Relaxed crystal structures

ScPdAl (P-62m), relaxed in r2SCAN:
{"group": "P-62m", "cell": {"a": 7.221, "c": 3.493}, "sites": [["Sc", "3f", 0.4082, 0, 0], ["Pd", "1a", 0, 0, 0], ["Pd", "2d", "1/3", "2/3", 0.5], ["Al", "3g", 0.7412, 0, 0.5]]}

TiPdSi (P-62m), relaxed in r2SCAN:
{"group": "P-62m", "cell": {"a": 6.41, "c": 3.732}, "sites": [["Ti", "3f", 0.4151, 0, 0], ["Si", "1a", 0, 0, 0], ["Si", "2d", "1/3", "2/3", 0.5], ["Pd", "3g", 0.7432, 0, 0.5]]}

Sc3CoPd2Al3 (P-62m), relaxed in r2SCAN:
{"group": "P-62m", "cell": {"a": 7.219, "c": 3.358}, "sites": [["Sc", "3f", 0.4012, 0, 0], ["Co", "1a", 0, 0, 0], ["Pd", "2d", "1/3", "2/3", 0.5], ["Al", "3g", 0.7499, 0, 0.5]]}

Sc3RhPd2Al3 (P-62m), relaxed in r2SCAN:
{"group": "P-62m", "cell": {"a": 7.079, "c": 3.608}, "sites": [["Sc", "3f", 0.4061, 0, 0], ["Rh", "1a", 0, 0, 0], ["Pd", "2d", "1/3", "2/3", 0.5], ["Al", "3g", 0.7489, 0, 0.5]]}

Sc3NiPd2Al3 (P-62m), relaxed in r2SCAN:
{"group": "P-62m", "cell": {"a": 6.997, "c": 3.587}, "sites": [["Sc", "3f", 0.4048, 0, 0], ["Ni", "1a", 0, 0, 0], ["Pd", "2d", "1/3", "2/3", 0.5], ["Al", "3g", 0.76, 0, 0.5]]}

Zr3NiPd2Al3 (P-62m), relaxed in r2SCAN:
{"group": "P-62m", "cell": {"a": 7.078, "c": 3.542}, "sites": [["Zr", "3f", 0.3983, 0, 0], ["Ni", "1a", 0, 0, 0], ["Pd", "2d", "1/3", "2/3", 0.5], ["Al", "3g", 0.7576, 0, 0.5]]}

Sc3Pd2CuAl3 (P-62m), relaxed in r2SCAN:
{"group": "P-62m", "cell": {"a": 7.212, "c": 3.414}, "sites": [["Sc", "3f", 0.4046, 0, 0], ["Cu", "1a", 0, 0, 0], ["Pd", "2d", "1/3", "2/3", 0.5], ["Al", "3g", 0.7476, 0, 0.5]]}

Ti3Pd3Si2As (P-62m), relaxed in r2SCAN:
{"group": "P-62m", "cell": {"a": 6.46, "c": 3.77}, "sites": [["Ti", "3f", 0.4111, 0, 0], ["As", "1a", 0, 0, 0], ["Si", "2d", "1/3", "2/3", 0.5], ["Pd", "3g", 0.7315, 0, 0.5]]}

Ti3Pd3BeSi2 (P-62m), relaxed in r2SCAN:
{"group": "P-62m", "cell": {"a": 6.42, "c": 3.562}, "sites": [["Ti", "3f", 0.4087, 0, 0], ["Be", "1a", 0, 0, 0], ["Si", "2d", "1/3", "2/3", 0.5], ["Pd", "3g", 0.749, 0, 0.5]]}

Sc3Pd3BeSi2 (P-62m), relaxed in r2SCAN:
{"group": "P-62m", "cell": {"a": 6.623, "c": 3.74}, "sites": [["Sc", "3f", 0.4105, 0, 0], ["Be", "1a", 0, 0, 0], ["Si", "2d", "1/3", "2/3", 0.5], ["Pd", "3g", 0.756, 0, 0.5]]}
